Relaxed structures from a DFT study of S substituting for Al at the metastable form of the coincidence interface of Al-terminated θ-CuAl2(001) with N-terminated WC-type TaN(0001)

They can include metastable forms and reference structures, such as a clean host or a free molecule. Learned potentials proposed many of the starting structures, and made any amorphous part.

A slab (Al69Cu35N60STa45), relaxed in r2SCAN with the first 48 atoms held:
210
Lattice="6.0007 6.0007 0 -12.0015 6.0007 0 0 0 35.68" pbc="T T F"
Ta 0.406 1.334 13.439
Ta 2.379 3.336 13.401
Ta -6.038 5.78 13.444
Ta -8.828 6.54 13.379
Ta -4.007 7.711 13.428
Ta -4.772 10.523 13.443
Ta -2.414 2.139 13.466
Ta -5.202 2.934 13.484
Ta -0.398 4.147 13.478
Ta -3.206 4.921 13.535
Ta 4.409 5.306 13.467
Ta 1.585 6.112 13.48
Ta -1.187 6.921 13.515
Ta -6.847 8.548 13.485
Ta -2.041 9.744 13.464
N 0.813 2.938 14.83
N -1.954 3.702 14.824
N -4.922 4.561 14.791
N -7.68 5.395 14.809
N 0.007 5.747 14.82
N -10.389 6.131 14.807
N -2.795 6.582 14.825
N -5.625 7.399 14.766
N 2.019 7.687 14.844
N -8.499 8.133 14.788
N -3.623 9.255 14.849
N -1.195 0.928 14.883
N 2.797 4.888 14.87
N -6.329 10.164 14.871
N -0.79 8.56 15.039
Al -6.528 4.344 15.823
Al -5.279 8.895 15.844
Al -0.747 2.615 15.869
Al 3.145 6.457 15.865
Al -8.827 6.557 15.943
Al -2.45 8.074 15.897
Al -5.905 11.74 15.856
Al 2.391 3.307 15.981
Cu -4.434 6.116 15.994
Al 0.831 8.003 16.276
Cu -2.296 4.646 16.617
Al 0.194 5.395 16.667
Al -6.345 6.666 17.546
Al -4.558 4.31 17.619
Cu -1.106 0.701 17.705
Cu -2.805 2.608 17.842
Cu -3.472 9.281 17.811
Cu -8.476 8.254 17.87
N -1.285 1.008 6.515
N 0.716 3.008 6.51
N -2.081 3.806 6.535
N -4.876 4.602 6.535
N 2.718 5.01 6.513
N -7.678 5.402 6.508
N -0.08 5.806 6.534
N -10.485 6.207 6.499
N -2.877 6.602 6.536
N -5.68 7.405 6.512
N 1.92 7.806 6.534
N -8.483 8.209 6.498
N -0.877 8.601 6.533
N -3.679 9.405 6.512
N -6.485 10.209 6.506
Ta 0.368 1.355 7.565
Ta -2.43 2.154 7.592
Ta -5.227 2.951 7.6
Ta 2.369 3.357 7.561
Ta -0.429 4.154 7.59
Ta -3.226 4.951 7.605
Ta 4.369 5.357 7.573
Ta -6.029 5.753 7.578
Ta 1.571 6.155 7.591
Ta -8.831 6.555 7.553
Ta -1.226 6.951 7.603
Ta -4.029 7.754 7.578
Ta -6.83 8.556 7.566
Ta -2.028 9.753 7.578
Ta -4.831 10.555 7.564
N -1.212 0.933 9.141
N 0.786 2.935 9.135
N 2.791 4.938 9.14
N -7.603 5.324 9.136
N -10.412 6.129 9.124
N -5.606 7.33 9.14
N -8.407 8.134 9.124
N -3.603 9.326 9.14
N -6.409 10.132 9.134
N -2.01 3.733 9.162
N -4.803 4.528 9.163
N -0.008 5.734 9.161
N -2.801 6.525 9.165
N 1.991 7.733 9.161
N -0.803 8.526 9.162
Ta 0.388 1.331 10.541
Ta 2.391 3.334 10.535
Ta -8.81 6.53 10.524
Ta -6.809 8.534 10.547
Ta -4.809 10.529 10.542
Ta -2.409 2.132 10.571
Ta -5.208 2.931 10.581
Ta -0.411 4.133 10.568
Ta -3.208 4.929 10.588
Ta 4.394 5.333 10.554
Ta -6.007 5.731 10.555
Ta 1.593 6.134 10.57
Ta -1.205 6.93 10.585
Ta -4.005 7.725 10.554
Ta -2.004 9.727 10.557
N -1.21 0.93 11.994
N 0.785 2.931 11.978
N -2.016 3.737 12.025
N -4.814 4.537 12.026
N 2.799 4.939 11.992
N -7.615 5.333 11.98
N -0.01 5.74 12.019
N -10.423 6.135 11.968
N -2.799 6.518 12.026
N -5.626 7.348 11.982
N 1.987 7.739 12.019
N -8.415 8.142 11.964
N -0.809 8.538 12.023
N -3.607 9.33 11.986
N -6.409 10.135 11.997
Cu 1.278 1.33 17.698
Cu -0.425 3.432 18.15
Cu 2.118 6.456 18.101
Cu -6.974 3.89 18.233
Cu -3.833 6.738 18.247
Cu -6.097 9.132 18.204
Al -8.827 5.573 18.503
Al 3.825 4.655 18.866
Al -2.376 4.81 19.207
Al -1.726 7.682 19.242
Al -5.538 11.488 19.316
Al 0.256 5.679 19.533
Al 1.676 2.971 19.61
Al -1.579 1.493 19.817
Al -4.451 2.575 19.75
Al -5.622 5.443 19.825
Al -7.346 7.463 19.906
Al -4.388 8.646 19.932
Cu -0.621 3.599 20.589
Cu 2.384 6.37 20.638
Cu -9.612 6.646 20.562
Cu -6.593 3.366 20.741
Cu -3.556 6.442 20.744
Cu -6.546 9.603 20.671
Al 0.363 1.46 21.792
Al -7.645 5.463 21.848
Al 1.398 4.487 21.935
Al 4.445 5.537 21.889
Al -1.552 5.558 21.894
Al -4.52 10.547 21.904
Al -2.721 2.509 21.991
Al -4.562 4.385 22.048
Al -5.643 7.389 22.005
Al 0.368 7.409 22.008
Al -2.646 8.533 22.007
Al -8.691 8.627 21.981
Cu -0.667 3.502 22.991
Cu -6.608 9.515 23.117
Cu -6.677 3.498 23.203
Cu 2.41 6.436 23.186
Cu -9.584 6.522 23.153
Cu -3.572 6.485 23.164
Al 1.32 2.583 24.058
Al -1.547 1.509 24.214
Al -2.634 4.412 24.228
Al 0.323 5.428 24.205
Al -7.451 7.445 24.175
Al -4.615 8.588 24.24
Al -5.643 11.501 24.177
Al -4.678 2.54 24.308
Al -8.697 4.505 24.341
Al -5.623 5.471 24.337
Al -1.55 7.397 24.345
Al 3.41 4.342 24.357
Cu -0.604 3.485 25.574
Cu -3.522 6.395 25.59
Al 2.363 6.417 25.711
Cu -0.86 9.423 25.708
Al -9.512 6.756 25.81
Cu 0.207 1.204 25.941
Cu -2.939 2.771 26.077
Cu -5.672 7.319 26.151
Cu 1.787 3.382 26.36
Al -7.703 8.697 26.542
Al -3.449 8.92 26.614
Al -7.387 5.582 26.668
Cu 0.248 5.574 26.682
Al -4.781 4.478 26.757
Cu -1.628 7.366 26.918
Cu 0.838 7.966 26.883
Al -5.953 10.981 26.882
Al -2.072 4.848 27.043
Cu 3.68 4.931 27.014
Al -1.61 1.254 27.625
Al 1.113 1.507 28.218
Al -3.706 6.589 28.182
Al -5.912 8.203 28.433
Al -0.69 9.173 28.39
S -4.507 10.071 28.426
Al 0.021 3.863 28.526
Al 2.037 6.059 28.491
Al -3.575 2.751 28.677
Al -8.321 7.011 28.731
Al 2.805 3.511 28.825
Al -0.616 6.493 28.998
Al -6.045 5.588 29.072
Al -2.48 4.79 29.789

A slab (Al70Cu35N60Ta45), relaxed in r2SCAN with the first 48 atoms held:
210
Lattice="6.0007 6.0007 0 -12.0015 6.0007 0 0 0 35.68" pbc="T T F"
Ta 0.406 1.334 13.439
Ta 2.379 3.336 13.401
Ta -6.038 5.78 13.444
Ta -8.828 6.54 13.379
Ta -4.007 7.711 13.428
Ta -4.772 10.523 13.443
Ta -2.414 2.139 13.466
Ta -5.202 2.934 13.484
Ta -0.398 4.147 13.478
Ta -3.206 4.921 13.535
Ta 4.409 5.306 13.467
Ta 1.585 6.112 13.48
Ta -1.187 6.921 13.515
Ta -6.847 8.548 13.485
Ta -2.041 9.744 13.464
N 0.813 2.938 14.83
N -1.954 3.702 14.824
N -4.922 4.561 14.791
N -7.68 5.395 14.809
N 0.007 5.747 14.82
N -10.389 6.131 14.807
N -2.795 6.582 14.825
N -5.625 7.399 14.766
N 2.019 7.687 14.844
N -8.499 8.133 14.788
N -3.623 9.255 14.849
N -1.195 0.928 14.883
N 2.797 4.888 14.87
N -6.329 10.164 14.871
N -0.79 8.56 15.039
Al -6.528 4.344 15.823
Al -5.279 8.895 15.844
Al -0.747 2.615 15.869
Al 3.145 6.457 15.865
Al -8.827 6.557 15.943
Al -2.45 8.074 15.897
Al -5.905 11.74 15.856
Al 2.391 3.307 15.981
Cu -4.434 6.116 15.994
Al 0.831 8.003 16.276
Cu -2.296 4.646 16.617
Al 0.194 5.395 16.667
Al -6.345 6.666 17.546
Al -4.558 4.31 17.619
Cu -1.106 0.701 17.705
Cu -2.805 2.608 17.842
Cu -3.472 9.281 17.811
Cu -8.476 8.254 17.87
N -1.285 1.008 6.515
N 0.716 3.008 6.51
N -2.081 3.806 6.535
N -4.876 4.602 6.535
N 2.718 5.01 6.513
N -7.678 5.402 6.508
N -0.08 5.806 6.534
N -10.485 6.207 6.499
N -2.877 6.602 6.536
N -5.68 7.405 6.512
N 1.92 7.806 6.534
N -8.483 8.209 6.498
N -0.877 8.601 6.533
N -3.679 9.405 6.512
N -6.485 10.209 6.506
Ta 0.368 1.355 7.565
Ta -2.43 2.154 7.592
Ta -5.227 2.951 7.6
Ta 2.369 3.357 7.561
Ta -0.429 4.154 7.59
Ta -3.226 4.951 7.605
Ta 4.369 5.357 7.573
Ta -6.029 5.753 7.578
Ta 1.571 6.155 7.591
Ta -8.831 6.555 7.553
Ta -1.227 6.951 7.603
Ta -4.029 7.754 7.578
Ta -6.83 8.556 7.566
Ta -2.028 9.753 7.578
Ta -4.832 10.555 7.564
N -1.212 0.933 9.141
N 0.786 2.935 9.135
N 2.791 4.938 9.14
N -7.603 5.324 9.136
N -10.412 6.129 9.124
N -5.606 7.33 9.14
N -8.407 8.135 9.124
N -3.603 9.326 9.14
N -6.409 10.132 9.134
N -2.01 3.733 9.162
N -4.803 4.528 9.163
N -0.008 5.734 9.161
N -2.801 6.525 9.165
N 1.991 7.733 9.161
N -0.803 8.526 9.162
Ta 0.388 1.331 10.541
Ta 2.391 3.334 10.535
Ta -8.81 6.53 10.524
Ta -6.809 8.534 10.546
Ta -4.809 10.529 10.542
Ta -2.409 2.132 10.571
Ta -5.208 2.931 10.581
Ta -0.411 4.133 10.568
Ta -3.208 4.929 10.588
Ta 4.394 5.333 10.554
Ta -6.007 5.731 10.555
Ta 1.593 6.134 10.57
Ta -1.205 6.93 10.585
Ta -4.005 7.725 10.554
Ta -2.004 9.727 10.557
N -1.211 0.93 11.993
N 0.785 2.931 11.978
N -2.016 3.737 12.025
N -4.814 4.538 12.026
N 2.799 4.939 11.992
N -7.615 5.332 11.98
N -0.01 5.74 12.019
N -10.423 6.135 11.968
N -2.799 6.519 12.026
N -5.626 7.348 11.982
N 1.987 7.739 12.019
N -8.414 8.142 11.964
N -0.809 8.538 12.023
N -3.607 9.33 11.986
N -6.409 10.135 11.997
Cu 1.28 1.338 17.706
Cu 2.134 6.446 18.116
Cu -0.418 3.424 18.164
Cu -6.977 3.904 18.214
Cu -3.815 6.726 18.233
Cu -6.105 9.154 18.197
Al -8.83 5.571 18.499
Al 3.826 4.655 18.893
Al -2.359 4.785 19.209
Al -1.707 7.676 19.195
Al -5.542 11.5 19.323
Al 0.27 5.659 19.547
Al 1.678 2.977 19.634
Al -1.599 1.49 19.827
Al -4.39 2.562 19.774
Al -5.605 5.453 19.809
Al -7.337 7.483 19.898
Al -4.409 8.614 19.91
Cu -9.612 6.654 20.543
Cu -0.61 3.58 20.631
Cu -6.554 3.349 20.683
Cu 2.383 6.342 20.681
Cu -3.527 6.424 20.704
Cu -6.536 9.613 20.684
Al 0.364 1.453 21.806
Al -7.623 5.443 21.754
Al -1.542 5.537 21.913
Al 4.427 5.53 21.936
Al -2.617 8.515 21.921
Al -4.508 10.523 21.893
Al -4.533 4.365 22.017
Al 1.387 4.48 22.002
Al -5.65 7.365 21.989
Al 0.385 7.394 22.007
Al -8.667 8.653 21.989
Al -2.707 2.457 22.054
Cu -6.629 3.504 23.134
Cu -0.665 3.489 23.057
Cu -3.588 6.448 23.106
Cu -9.541 6.515 23.076
Cu -6.571 9.535 23.129
Cu 2.392 6.41 23.273
Al 1.359 2.573 24.063
Al -8.681 4.403 24.138
Al -2.662 4.399 24.245
Al -7.389 7.515 24.229
Al -1.606 7.466 24.23
Al -4.653 8.472 24.239
Al -5.67 11.568 24.16
Al -1.571 1.504 24.337
Al -4.71 2.512 24.336
Al -5.642 5.487 24.333
Al 0.262 5.464 24.304
Al 3.502 4.322 24.461
Cu -3.547 6.419 25.527
Al -9.48 6.554 25.533
Cu -6.802 3.486 25.645
Cu -0.611 3.474 25.605
Al 2.327 6.378 25.816
Cu 0.342 1.252 26.088
Cu -3.058 2.813 26.112
Cu 1.908 3.342 26.328
Cu -5.697 7.207 26.337
Al -3.345 9.135 26.43
Cu -1.551 7.314 26.698
Al -7.754 8.484 26.78
Al -4.853 4.553 26.854
Cu 0.304 5.43 26.893
Al -5.686 10.918 26.922
Al -7.561 5.551 26.972
Al -2.102 4.875 27.105
Cu 3.77 4.851 27.108
Cu 0.788 7.969 27.124
Al -1.607 1.183 27.495
Al -3.646 6.95 28.008
Al 0.038 3.201 28.133
Al -10.102 7.022 28.098
Al -1.105 9.22 28.342
Al -5.575 8.734 28.483
Al 2.081 6.114 28.6
Al -3.334 2.819 28.686
Al -3.555 10.468 28.803
Al 2.697 3.436 28.945
Al -0.776 6.475 28.974
Al -5.674 5.574 29.25
Al -7.699 7.271 29.267
Al -3.02 5.128 29.808
